Relaxed surfaces of MoO3 (P21/c)

Miller indices refer to the conventional cell with roughly a = 7.2 Å, b = 7.6 Å, c = 10.5 Å, beta = 132.0°. A slab's termination, or an adsorbate's site, needn't be the most stable one. Unless it was free, the lattice is the bulk crystal's, which may come from another functional.

A (001) slab with OH added as an adsorbate (HMo8O25, net moment 1 μB), relaxed in r2SCAN+U with the first 14 atoms held:
34
Lattice="7.2003 0 0 0 7.6038 0 0 0 22.4573" pbc="T T F"
O 1.74 0.072 5.902
O 5.873 4.152 5.882
Mo 5.626 4.103 7.528
Mo 1.994 7.372 7.521
O 3.854 0.15 7.641
O 3.772 3.668 7.583
O 2.119 5.606 7.615
O 5.783 1.973 7.781
O 5.455 5.814 7.988
O 0.251 3.957 8.11
O 0.183 7.462 8.144
O 1.908 1.852 8.178
Mo 5.586 0.307 8.333
Mo 2.059 3.604 8.35
O 5.362 3.735 9.94
O 2.309 7.249 9.873
O 5.349 0.426 10.017
O 2.332 3.87 10.012
Mo 5.676 4.095 11.589
O 5.88 5.839 11.605
Mo 2.088 7.35 11.56
O 0.312 0.299 11.752
O 0.26 3.618 11.761
O 2.31 1.828 11.996
O 1.799 5.703 12.109
O 3.834 7.41 12.21
Mo 5.686 0.285 12.327
O 5.484 2.029 12.3
O 3.887 4.117 12.279
Mo 2.068 3.546 12.375
O 5.59 4.279 13.866
O 5.918 7.454 13.936
O 1.823 3.567 14.025
H 5.488 5.218 14.125

A (001) slab with O added as an adsorbate (Mo8O25), relaxed in r2SCAN+U with the first 14 atoms held:
33
Lattice="7.2003 0 0 0 7.6038 0 0 0 22.4573" pbc="T T F"
O 1.74 0.072 5.902
O 5.873 4.152 5.882
Mo 5.626 4.103 7.528
Mo 1.994 7.372 7.521
O 3.854 0.15 7.641
O 3.772 3.668 7.583
O 2.119 5.606 7.615
O 5.783 1.973 7.781
O 5.455 5.814 7.988
O 0.251 3.957 8.11
O 0.183 7.462 8.144
O 1.908 1.852 8.178
Mo 5.586 0.307 8.333
Mo 2.059 3.604 8.35
O 2.252 7.327 9.897
O 5.36 0.383 10.024
O 5.322 3.731 9.985
O 2.372 3.893 9.997
O 0.297 3.672 11.533
Mo 5.704 4.002 11.639
Mo 2.056 7.409 11.587
O 0.245 0.343 11.91
O 5.901 5.798 11.891
O 2.29 1.834 11.966
O 1.72 5.758 12.078
O 5.216 1.937 12.219
Mo 2.102 3.591 12.314
O 3.832 4.184 12.256
O 3.797 7.36 12.251
Mo 5.674 0.036 12.437
O 5.794 2.787 13.223
O 1.717 3.622 13.937
O 5.849 7.556 14.084

A (001) slab with O added as an adsorbate (Mo8O25, net moment 2 μB), relaxed in r2SCAN+U with the first 14 atoms held:
33
Lattice="7.2003 0 0 0 7.6038 0 0 0 22.4573" pbc="T T F"
O 1.74 0.072 5.902
O 5.873 4.152 5.882
Mo 5.626 4.103 7.528
Mo 1.994 7.372 7.521
O 3.854 0.15 7.641
O 3.772 3.668 7.583
O 2.119 5.606 7.615
O 5.783 1.973 7.781
O 5.455 5.814 7.988
O 0.251 3.957 8.11
O 0.183 7.462 8.144
O 1.908 1.852 8.178
Mo 5.586 0.307 8.333
Mo 2.059 3.604 8.35
O 5.349 3.824 9.935
O 2.303 7.261 9.899
O 5.354 0.394 10.019
O 2.335 3.871 10.011
Mo 5.659 4.089 11.601
Mo 2.083 7.347 11.587
O 0.25 3.632 11.704
O 0.295 0.259 11.815
O 5.858 5.835 11.809
O 2.281 1.812 11.987
O 1.809 5.693 12.11
O 5.451 2.026 12.202
O 3.863 4.083 12.288
O 3.826 7.416 12.272
Mo 5.679 0.247 12.397
Mo 2.06 3.539 12.363
O 5.689 3.536 13.74
O 5.914 0.046 14.034
O 1.761 3.552 14.004

A (001) slab with O added as an adsorbate (Mo8O25, net moment 2 μB), relaxed in r2SCAN+U with the first 14 atoms held:
33
Lattice="7.2003 0 0 0 7.6038 0 0 0 22.4573" pbc="T T F"
O 1.74 0.072 5.902
O 5.873 4.152 5.882
Mo 5.626 4.103 7.528
Mo 1.994 7.372 7.521
O 3.854 0.15 7.641
O 3.772 3.668 7.583
O 2.119 5.606 7.615
O 5.783 1.973 7.781
O 5.455 5.814 7.988
O 0.251 3.957 8.11
O 0.183 7.462 8.144
O 1.908 1.852 8.178
Mo 5.586 0.307 8.333
Mo 2.059 3.604 8.35
O 5.342 3.814 9.93
O 2.302 7.259 9.898
O 5.355 0.394 10.019
O 2.337 3.871 10.011
Mo 5.67 4.086 11.593
Mo 2.084 7.34 11.586
O 0.252 3.621 11.701
O 0.299 0.26 11.819
O 5.865 5.83 11.794
O 2.287 1.812 11.981
O 1.804 5.684 12.104
O 5.454 2.026 12.211
O 3.865 4.089 12.284
O 3.825 7.41 12.266
Mo 5.679 0.255 12.394
Mo 2.062 3.534 12.361
O 5.586 3.611 13.748
O 5.907 0.04 14.03
O 1.763 3.543 14.002

A (001) slab with O2H added as an adsorbate (HMo8O26, net moment 1 μB), relaxed in r2SCAN+U with the first 14 atoms held:
35
Lattice="7.2003 0 0 0 7.6038 0 0 0 22.4573" pbc="T T F"
O 1.74 0.072 5.902
O 5.873 4.152 5.882
Mo 5.626 4.103 7.528
Mo 1.994 7.372 7.521
O 3.854 0.15 7.641
O 3.772 3.668 7.583
O 2.119 5.606 7.615
O 5.783 1.973 7.781
O 5.455 5.814 7.988
O 0.251 3.957 8.11
O 0.183 7.462 8.144
O 1.908 1.852 8.178
Mo 5.586 0.307 8.333
Mo 2.059 3.604 8.35
O 5.375 3.84 9.94
O 2.297 7.228 9.9
O 5.352 0.388 10.018
O 2.326 3.871 10.012
Mo 5.637 4.077 11.613
Mo 2.074 7.327 11.587
O 0.295 0.236 11.818
O 0.25 3.631 11.761
O 5.834 5.819 11.816
O 2.273 1.802 11.956
O 1.827 5.676 12.14
O 5.478 2.039 12.218
O 3.863 4.04 12.268
O 3.817 7.43 12.278
Mo 5.663 0.289 12.397
Mo 2.056 3.517 12.363
O 5.892 0.088 14.044
O 1.818 3.498 14.026
O 5.917 3.983 14.027
O 6.689 4.964 14.453
H 6.881 4.742 15.386

A (001) slab with O2H added as an adsorbate (HMo8O26, net moment 1 μB), relaxed in r2SCAN+U with the first 14 atoms held:
35
Lattice="7.2003 0 0 0 7.6038 0 0 0 22.4573" pbc="T T F"
O 1.74 0.072 5.902
O 5.873 4.152 5.882
Mo 5.626 4.103 7.528
Mo 1.994 7.372 7.521
O 3.854 0.15 7.641
O 3.772 3.668 7.583
O 2.119 5.606 7.615
O 5.783 1.973 7.781
O 5.455 5.814 7.988
O 0.251 3.957 8.11
O 0.183 7.462 8.144
O 1.908 1.852 8.178
Mo 5.586 0.307 8.333
Mo 2.059 3.604 8.35
O 5.37 3.803 9.95
O 2.314 7.246 9.88
O 5.347 0.403 10.02
O 2.326 3.869 10.011
Mo 5.639 4.082 11.619
Mo 2.081 7.36 11.566
O 0.283 0.284 11.719
O 0.252 3.622 11.747
O 5.862 5.821 11.762
O 2.278 1.802 12.022
O 1.8 5.723 12.133
O 3.841 7.426 12.217
Mo 5.679 0.296 12.33
O 5.476 2.04 12.275
O 3.86 4.072 12.259
Mo 2.049 3.537 12.376
O 1.798 3.577 14.025
O 5.954 3.985 14.019
O 5.946 7.522 13.961
H 5.998 5.848 14.365
O 6.05 4.984 14.867

A (001) slab with OH added as an adsorbate (HMo8O25, net moment 1 μB), relaxed in r2SCAN+U with the first 14 atoms held:
34
Lattice="7.2003 0 0 0 7.6038 0 0 0 22.4573" pbc="T T F"
O 1.74 0.072 5.902
O 5.873 4.152 5.882
Mo 5.626 4.103 7.528
Mo 1.994 7.372 7.521
O 3.854 0.15 7.641
O 3.772 3.668 7.583
O 2.119 5.606 7.615
O 5.783 1.973 7.781
O 5.455 5.814 7.988
O 0.251 3.957 8.11
O 0.183 7.462 8.144
O 1.908 1.852 8.178
Mo 5.586 0.307 8.333
Mo 2.059 3.604 8.35
O 5.36 3.76 9.887
O 2.333 7.266 9.941
O 5.329 0.409 10.014
O 2.318 3.864 10.016
O 0.264 0.242 11.611
Mo 5.621 4.024 11.552
Mo 2.08 7.351 11.635
O 5.858 5.753 11.736
O 0.222 3.592 11.82
O 2.278 1.802 11.991
O 1.812 5.643 12.108
O 3.88 7.397 12.22
Mo 5.698 0.271 12.319
O 5.494 2.029 12.289
O 3.899 4.018 12.297
Mo 2.051 3.523 12.391
O 1.73 7.227 13.88
O 6.095 7.531 13.924
O 1.821 3.524 14.042
H 0.771 7.196 14.1

A (001) slab with O added as an adsorbate (Mo8O25), relaxed in r2SCAN+U with the first 14 atoms held:
33
Lattice="7.2003 0 0 0 7.6038 0 0 0 22.4573" pbc="T T F"
O 1.74 0.072 5.902
O 5.873 4.152 5.882
Mo 5.626 4.103 7.528
Mo 1.994 7.372 7.521
O 3.854 0.15 7.641
O 3.772 3.668 7.583
O 2.119 5.606 7.615
O 5.783 1.973 7.781
O 5.455 5.814 7.988
O 0.251 3.957 8.11
O 0.183 7.462 8.144
O 1.908 1.852 8.178
Mo 5.586 0.307 8.333
Mo 2.059 3.604 8.35
O 5.351 3.782 9.897
O 5.344 0.374 10.023
O 2.316 3.914 10.003
O 2.341 7.209 9.956
O 2.363 1.808 11.636
Mo 5.613 4.024 11.564
Mo 1.965 7.211 11.637
O 0.27 0.298 11.788
O 0.159 3.46 11.83
O 5.936 5.75 11.764
O 1.678 5.538 12.048
O 5.365 1.962 12.294
Mo 2.062 3.405 12.276
O 3.89 4.047 12.282
O 3.904 7.027 12.274
Mo 5.702 0.244 12.419
O 3.012 7.571 13.293
O 1.872 3.185 13.92
O 5.933 7.585 14.047

A (001) slab with O2H added as an adsorbate (HMo8O26, net moment 1 μB), relaxed in r2SCAN+U with the first 14 atoms held:
35
Lattice="7.2003 0 0 0 7.6038 0 0 0 22.4573" pbc="T T F"
O 1.74 0.072 5.902
O 5.873 4.152 5.882
Mo 5.626 4.103 7.528
Mo 1.994 7.372 7.521
O 3.854 0.15 7.641
O 3.772 3.668 7.583
O 2.119 5.606 7.615
O 5.783 1.973 7.781
O 5.455 5.814 7.988
O 0.251 3.957 8.11
O 0.183 7.462 8.144
O 1.908 1.852 8.178
Mo 5.586 0.307 8.333
Mo 2.059 3.604 8.35
O 5.349 3.794 9.888
O 2.291 7.249 9.942
O 5.347 0.407 10.015
O 2.324 3.86 10.018
Mo 5.625 4.009 11.556
Mo 2.069 7.321 11.639
O 0.263 0.222 11.726
O 0.232 3.56 11.752
O 5.866 5.73 11.818
O 2.28 1.781 11.997
O 1.81 5.637 12.141
O 3.865 7.376 12.212
O 5.486 2.035 12.307
Mo 2.049 3.504 12.345
O 3.883 4.004 12.279
Mo 5.681 0.269 12.387
O 1.827 0.009 14.021
O 1.789 3.595 14.003
O 5.944 7.576 14.009
H 1.722 5.767 14.189
O 1.732 6.553 14.792
